Relaxed crystal structures

RbH2AsO4 (I-42d), relaxed in r2SCAN:
{"group": "I-42d", "cell": {"a": 7.764, "c": 7.437}, "sites": [["Rb", "4a", 0, 0, 0], ["H", "8d", 0.3543, 0.25, 0.125], ["As", "4b", 0, 0, 0.5], ["O", "16e", 0.0951, 0.6511, 0.8809]]}
